Relaxed surfaces of K3Pd8Hg (R3m)

Miller indices refer to the conventional cell with roughly a = 5.5 Å, c = 26.9 Å. A slab's termination, or an adsorbate's site, needn't be the most stable one. Unless it was free, the lattice is the bulk crystal's, which may come from another functional.

A (0001) slab (4 Hg, 12 K and 32 Pd atoms), relaxed in r2SCAN with the first 30 atoms held:
48
Lattice="5.5405 0 0 0 9.5963 0 0 0 33.4602" pbc="T T F"
Hg 0 0 12.246
K 2.77 1.599 12.226
Pd 0 3.199 12.195
Hg 2.77 4.798 12.246
K 0 6.398 12.226
Pd 2.77 7.997 12.195
Pd 0 1.619 14.466
Pd 1.368 3.989 14.466
Pd 4.172 3.989 14.466
Pd 2.77 6.417 14.466
Pd 1.402 8.787 14.466
Pd 4.138 8.787 14.466
K 2.77 1.599 16.031
K 0 6.398 16.031
Pd 0 3.199 16.73
Pd 2.77 7.997 16.73
K 0 0 17.356
K 2.77 4.798 17.356
Pd 2.77 0.009 18.95
Pd 1.393 2.395 18.95
Pd 4.148 2.395 18.95
Pd 0 4.807 18.95
Pd 1.377 7.193 18.95
Pd 4.163 7.193 18.95
Pd 2.77 1.599 21.145
Pd 0 6.398 21.145
K 0 0 21.176
Hg 0 3.199 21.196
K 2.77 4.798 21.176
Hg 2.77 7.997 21.196
Pd 0 9.59 7.965
K 2.77 1.68 8.147
K 0 6.344 8.183
Pd 0 1.651 10.015
Pd 1.381 4.014 10.013
Pd 4.16 4.014 10.013
Pd 2.77 6.385 10.017
Pd 1.412 8.769 10.018
Pd 4.128 8.769 10.018
Pd 1.374 2.418 23.406
Pd 4.166 2.418 23.406
Pd 0 4.833 23.382
Pd 1.368 7.175 23.38
Pd 4.172 7.175 23.38
Pd 2.77 9.57 23.409
K 2.77 4.855 25.216
K 0 9.52 25.26
Pd 2.77 1.612 25.489

A (0001) slab (2 Hg, 6 K and 16 Pd atoms), relaxed in r2SCAN with the first 12 atoms held:
24
Lattice="5.5405 0 0 -2.7702 4.7982 0 0 0 32.7612" pbc="T T F"
Hg 0 0 12.246
K 2.77 1.599 12.226
Pd 0 3.199 12.195
Pd 0 1.619 14.466
Pd -1.368 3.989 14.466
Pd 1.368 3.989 14.466
K 2.77 1.599 16.031
Pd 0 3.199 16.73
K 0 0 17.356
Pd 2.77 0.009 18.95
Pd 1.393 2.395 18.95
Pd 4.148 2.395 18.95
Pd 0 0 7.981
K 2.77 1.599 8.069
Pd 0 1.63 10.027
Pd -1.359 3.983 10.027
Pd 1.359 3.983 10.027
K 0 0 21.195
Pd 2.77 1.599 21.155
Hg 0 3.199 21.183
Pd 2.77 0.016 23.387
Pd 1.399 2.391 23.387
Pd 4.142 2.391 23.387
K 0 0 25.123

A (10-11) slab (6 Hg, 18 K and 48 Pd atoms), relaxed in r2SCAN with the first 30 atoms held:
72
Lattice="9.5046 0 0 3.2297 10.5998 0 0 0 29.73" pbc="T T F"
Pd 4.524 4.414 12.09
Pd 6.139 9.713 12.09
K 1.61 2.405 12.503
K 3.225 7.705 12.503
Pd 8.21 0.395 12.886
Pd 9.825 5.694 12.886
K 7.518 3.501 13.175
K 9.133 8.801 13.175
Hg 2.706 4.968 14.074
Hg 4.32 10.267 14.074
Pd 3.726 0.33 14.481
Pd 4.524 2.948 14.481
Pd 5.341 5.63 14.481
Pd 6.139 8.248 14.481
Pd 6.39 0.949 14.86
Pd 8.005 6.249 14.86
Pd 9.022 1.603 15.261
Pd 9.825 4.238 15.261
Pd 10.636 6.903 15.261
Pd 11.439 9.538 15.261
Pd 2.119 2.25 15.658
Pd 3.734 7.55 15.658
K 6.808 3.718 16.557
K 8.423 9.017 16.557
Pd 4.524 1.518 16.813
Pd 6.139 6.818 16.813
K 3.225 4.809 17.227
K 4.84 10.109 17.227
Pd 9.825 2.798 17.61
Pd 11.439 8.098 17.61
K 3.331 10.565 7.821
K 5.632 1.174 8.144
K 7.442 6.42 8.146
Pd 8.243 3.226 8.318
Pd 9.878 8.625 8.32
Hg 1.223 2.779 9.254
Hg 2.697 7.617 9.274
Pd 2.838 0.582 9.813
Pd 3.784 3.22 9.819
Pd 4.595 5.811 9.8
Pd 5.284 8.523 9.799
Pd 6.399 3.826 10.128
Pd 7.947 9.173 10.084
Pd 8.242 1.804 10.549
Pd 10.65 9.807 10.549
Pd 9 4.527 10.564
Pd 9.773 7.14 10.563
Pd 2.106 5.163 10.845
Pd 3.729 10.424 10.984
K 5.224 1.289 11.807
K 6.819 6.624 11.816
K 7.516 0.609 17.905
K 9.137 5.9 17.908
Hg 2.708 2.081 18.825
Pd 6.199 5.343 19.141
Pd 7.004 8.004 19.139
Pd 4.552 0.083 19.155
Pd 5.356 2.69 19.156
Hg 4.384 7.342 19.172
Pd 9.631 8.665 19.629
Pd 8.023 3.33 19.65
Pd 12.224 9.331 19.942
Pd 9.826 1.338 19.958
Pd 10.618 4.013 19.971
Pd 11.388 6.646 19.958
Pd 3.707 4.669 20.183
Pd 5.324 9.946 20.188
Pd 6.026 3.911 21.36
Pd 7.671 9.288 21.357
K 7.031 0.746 21.619
K 8.449 6.117 21.607
K 3.073 1.958 22.04

A (01-12) slab (3 Hg, 9 K and 24 Pd atoms), relaxed in r2SCAN with the first 12 atoms held:
36
Lattice="5.5405 0 0 0 9.5046 0 0 0 28.5697" pbc="T T F"
K 2.77 1.964 12.298
Pd 1.393 4.98 12.532
Pd 4.148 4.98 12.532
Hg 0 7.366 12.53
Pd 2.77 6.779 14.019
Pd 1.402 9.184 14.04
Pd 4.138 9.184 14.04
K 0 2.673 14.25
Pd 2.77 4.177 14.778
Pd 2.77 1.545 15.546
K 0 6.27 15.536
Pd 2.77 8.386 16.271
K 0 3.401 7.454
Hg 2.77 9.021 8.039
Pd 1.376 6.641 8.106
Pd 4.164 6.641 8.106
Pd 0 8.508 9.378
Pd 1.371 1.306 9.571
Pd 4.169 1.306 9.571
K 2.77 4.286 9.679
Pd 0 5.804 10.274
Pd 0 3.178 10.992
K 2.77 7.898 11.013
Pd 0 0.494 11.783
K 0 0.395 16.763
Pd 1.397 3.347 17.056
Pd 4.144 3.347 17.056
Hg 2.77 5.705 17.104
Pd 0 5.198 18.5
Pd 1.404 7.616 18.455
Pd 4.136 7.616 18.455
K 2.77 1.053 19.221
Pd 0 2.577 19.179
Pd 0 9.468 19.818
K 2.77 4.994 20.365
Pd 0 6.944 20.565

A (11-20) slab (4 Hg, 12 K and 32 Pd atoms), relaxed in r2SCAN:
48
Lattice="9.5046 0 0 -3.2297 9.0365 0 0 0 26.6564" pbc="T T F"
Pd 6.664 1.24 7.929
Pd -0.43 7.759 8.015
K 4.247 3.132 8.839
K 1.994 5.858 8.819
K 7.831 4.553 8.904
Hg -0.422 1.426 9.08
Pd 1.553 9.011 9.288
Pd 2.144 0.795 9.426
Pd 6.762 7.612 9.414
Pd 4.184 8.208 9.368
Pd 6.612 1.506 10.605
Pd 1.267 3.029 10.579
Pd 4.953 5.999 10.551
Pd -0.276 7.534 10.642
Pd 3.145 4.52 11.84
Hg -2.135 5.987 11.846
Pd 8.363 3.083 11.87
Pd 5.757 3.748 11.864
Pd 0.525 5.268 11.898
K -0.015 0.048 12.019
K 3.624 1.303 12.02
K 2.664 7.748 12.02
Pd 6.629 1.53 13.335
Pd 1.246 3.014 13.284
Pd 5.015 6.048 13.321
Pd -0.369 7.532 13.373
K 4.279 3.23 14.636
K -1.63 4.566 14.638
K 2.009 5.821 14.637
Pd 4.76 0.001 14.817
Pd 2.14 0.75 14.759
Hg -0.52 1.469 14.81
Pd 6.748 7.602 14.787
Pd 4.142 8.266 14.793
Pd 1.338 3.016 16.015
Pd 6.568 1.481 16.106
Pd 4.997 6.025 16.052
Pd -0.348 7.547 16.077
Pd 8.377 3.093 17.243
Pd 0.529 5.313 17.23
Pd 5.799 3.69 17.288
Pd 3.168 4.493 17.369
Hg -2.037 5.944 17.576
K 9.445 0.035 17.753
K 3.608 1.34 17.838
K 2.633 7.65 17.818
Pd 1.185 3.24 18.641
Pd 5.049 5.758 18.727
